Relaxed structures: F-43m GaP(110) on R-3m CuRhO2(10-14)

3 cells of GaP(110) on 3 of CuRhO2(10-14), with [1-1-2] along [20-2-1]; the film is strained by +0.8% and −2.1% in the plane and +0.4% along its normal. The learned potential PET-MAD placed the film on the substrate, for up to three pairs of terminations. DFT then relaxed up to 6 Å on each side of the interface, with the rest of the substrate held and the rest of the film rigid, and the same atoms of each slab alone.

The interface (30 Cu, 30 Ga, 60 O, 30 P and 30 Rh atoms), relaxed in r2SCAN+rVV10:
180
Lattice="0 6.7063 0 -9.2158 0 0 0 0 56" pbc="T T F"
O -6.147 3.309 7.39
O -3.075 3.309 7.39
O -0.003 3.309 7.39
Rh -7.684 3.411 8.482
Rh -4.612 3.411 8.482
Rh -1.54 3.411 8.482
Cu -7.682 1.103 9.076
Cu -4.61 1.103 9.076
Cu -1.538 1.103 9.076
O -7.681 6.052 9.508
O -4.609 6.052 9.508
O -1.537 6.052 9.508
O -6.147 3.777 9.819
O -3.075 3.777 9.819
O -0.003 3.777 9.819
Rh -6.145 5.554 10.689
Rh -3.073 5.554 10.689
Rh -0.001 5.554 10.689
Cu -6.148 2.244 10.824
Cu -3.076 2.244 10.824
Cu -0.004 2.244 10.824
O -6.144 0.627 11.715
O -3.072 0.627 11.715
O -0.001 0.627 11.715
O -7.68 5.114 12.011
O -4.608 5.114 12.011
O -1.536 5.114 12.011
Rh -7.68 0.21 12.975
Rh -4.608 0.21 12.975
Rh -1.536 0.21 12.975
Cu -7.68 3.563 12.975
Cu -4.608 3.563 12.975
Cu -1.536 3.563 12.975
O -7.68 2.011 13.942
O -4.608 2.011 13.942
O -1.536 2.011 13.942
O -6.144 6.521 14.266
O -3.072 6.521 14.266
O 0 6.521 14.266
Rh -6.144 1.617 15.233
Rh -3.072 1.617 15.233
Rh 0 1.617 15.233
Cu -6.144 4.97 15.233
Cu -3.072 4.97 15.233
Cu 0 4.97 15.233
O -6.144 3.418 16.2
O -3.072 3.418 16.2
O 0 3.418 16.2
O -7.68 1.222 16.524
O -4.608 1.222 16.524
O -1.536 1.222 16.524
Rh -7.68 3.024 17.491
Rh -4.608 3.024 17.491
Rh -1.536 3.024 17.491
Cu -7.68 6.377 17.491
Cu -4.608 6.377 17.491
Cu -1.536 6.377 17.491
O -7.68 4.825 18.458
O -4.608 4.825 18.458
O -1.536 4.825 18.458
O -6.144 2.629 18.782
O -3.072 2.629 18.782
O 0 2.629 18.782
Cu -6.144 1.078 19.748
Cu -3.072 1.078 19.748
Cu 0 1.078 19.748
Rh -6.144 4.431 19.748
Rh -3.072 4.431 19.748
Rh 0 4.431 19.748
O -6.144 6.233 20.715
O -3.072 6.233 20.715
O 0 6.233 20.715
O -7.68 4.036 21.039
O -4.608 4.036 21.039
O -1.536 4.036 21.039
Cu -7.68 2.485 22.006
Cu -4.608 2.485 22.006
Cu -1.536 2.485 22.006
Rh -7.68 5.838 22.006
Rh -4.608 5.838 22.006
Rh -1.536 5.838 22.006
O -7.68 0.933 22.973
O -4.608 0.933 22.973
O -1.536 0.933 22.973
O -6.144 5.444 23.297
O -3.072 5.444 23.297
O 0 5.444 23.297
Rh -6.138 0.539 24.259
Rh -3.075 0.548 24.259
Rh -0.002 0.546 24.25
Cu -9.208 3.9 24.275
Cu -6.132 3.897 24.295
Cu -3.084 3.903 24.29
O -3.088 2.346 25.249
O -0.003 2.344 25.224
O -6.131 2.329 25.252
O -7.681 0.106 25.498
O -4.597 0.09 25.525
O -1.538 0.158 25.525
Cu -7.632 5.19 26.328
Cu -1.574 5.236 26.335
Cu -4.649 5.187 26.416
Rh -7.693 1.866 26.533
Rh -1.537 1.927 26.549
Rh -4.62 1.855 26.569
O -7.715 3.657 27.333
O -4.685 3.639 27.416
O -1.55 3.745 27.363
O -0.005 1.358 27.676
O -6.154 1.36 27.764
O -3.06 1.422 27.773
Cu -6.244 6.294 28.221
Rh -0.004 4.42 28.446
Rh -3.103 4.156 28.543
Cu -2.443 6.655 28.595
Rh -6.266 3.951 28.655
Cu -8.634 0.167 28.967
O -1.578 5.283 29.525
O -7.865 4.068 29.872
O -4.665 4.173 29.908
P -7.653 0.574 30.901
P -1.516 2.545 30.905
Ga -8.417 2.804 31.149
P -4.349 5.043 31.224
Ga -5.42 0.401 31.314
Ga -1.994 4.77 31.315
Ga -2.106 1.648 32.95
P -4.464 1.662 33.019
P -7.569 3.916 33.048
Ga -8.238 6.173 32.966
Ga -5.258 3.883 33.087
P -1.344 6.131 33.072
P -7.53 0.556 34.941
P -1.407 2.747 34.939
Ga -5.211 0.541 34.973
Ga -8.291 2.787 34.968
P -4.442 5.021 34.969
Ga -2.102 4.988 34.974
P -4.455 1.663 36.888
Ga -2.128 1.662 36.888
P -7.527 3.899 36.888
Ga -5.2 3.897 36.888
Ga -8.272 6.133 36.888
P -1.383 6.134 36.888
P -7.527 0.545 38.818
Ga -5.2 0.544 38.818
Ga -8.272 2.78 38.818
P -1.383 2.781 38.818
P -4.455 5.016 38.818
Ga -2.128 5.015 38.818
P -4.455 1.663 40.748
Ga -2.128 1.662 40.748
P -7.527 3.899 40.748
Ga -5.2 3.897 40.748
Ga -8.272 6.133 40.748
P -1.383 6.134 40.748
P -7.527 0.545 42.677
Ga -5.2 0.544 42.677
Ga -8.272 2.78 42.677
P -1.383 2.781 42.677
P -4.455 5.016 42.677
Ga -2.128 5.015 42.677
P -4.466 1.645 44.619
Ga -2.134 1.648 44.579
P -7.538 3.88 44.619
Ga -5.206 3.883 44.579
Ga -8.278 6.119 44.579
P -1.394 6.116 44.619
P -7.53 0.545 46.513
P -1.386 2.78 46.513
P -4.458 5.016 46.513
Ga -5.202 0.545 46.603
Ga -8.274 2.781 46.603
Ga -2.13 5.016 46.603
Ga -2.35 1.346 48.057
Ga -5.422 3.582 48.057
Ga -8.494 5.817 48.057
P -4.556 1.534 48.665
P -7.627 3.769 48.665
P -1.484 6.005 48.665

The strained slab of F-43m GaP(110) alone (30 Ga and 30 P atoms), relaxed in r2SCAN+rVV10:
60
Lattice="0 6.7063 0 -9.2158 0 0 0 0 32" pbc="T T F"
P -7.604 0.395 7.118
P -1.46 2.631 7.117
P -4.532 4.865 7.117
Ga -5.398 0.207 7.726
Ga -8.47 2.443 7.727
Ga -2.326 4.679 7.727
Ga -2.107 1.641 9.178
Ga -5.178 3.877 9.178
Ga -8.25 6.112 9.179
P -4.434 1.641 9.27
P -7.506 3.876 9.271
P -1.363 6.111 9.27
P -7.515 0.503 11.164
Ga -5.183 0.508 11.203
Ga -8.255 2.743 11.204
P -1.372 2.739 11.163
P -4.444 4.975 11.163
Ga -2.111 4.978 11.203
P -4.432 1.642 13.106
Ga -2.104 1.641 13.106
P -7.504 3.877 13.106
Ga -5.176 3.876 13.106
Ga -8.248 6.111 13.106
P -1.36 6.112 13.106
P -7.504 0.524 15.036
Ga -5.176 0.523 15.036
Ga -8.248 2.758 15.036
P -1.36 2.759 15.036
P -4.432 4.995 15.036
Ga -2.104 4.994 15.036
P -4.432 1.642 16.965
Ga -2.104 1.641 16.965
P -7.504 3.877 16.965
Ga -5.176 3.876 16.965
Ga -8.248 6.111 16.965
P -1.36 6.112 16.965
P -7.504 0.524 18.895
Ga -5.176 0.523 18.895
Ga -8.248 2.758 18.895
P -1.36 2.759 18.895
P -4.432 4.995 18.895
Ga -2.104 4.994 18.895
P -4.442 1.623 20.837
Ga -2.11 1.626 20.797
P -7.514 3.859 20.837
Ga -5.182 3.862 20.797
Ga -8.254 6.097 20.797
P -1.371 6.094 20.837
P -7.506 0.523 22.73
P -1.363 2.759 22.73
P -4.435 4.994 22.73
Ga -5.178 0.524 22.821
Ga -8.25 2.759 22.821
Ga -2.106 4.995 22.821
Ga -2.326 1.325 24.274
Ga -5.398 3.56 24.274
Ga -8.47 5.796 24.274
P -4.532 1.512 24.883
P -7.604 3.748 24.883
P -1.46 5.983 24.883
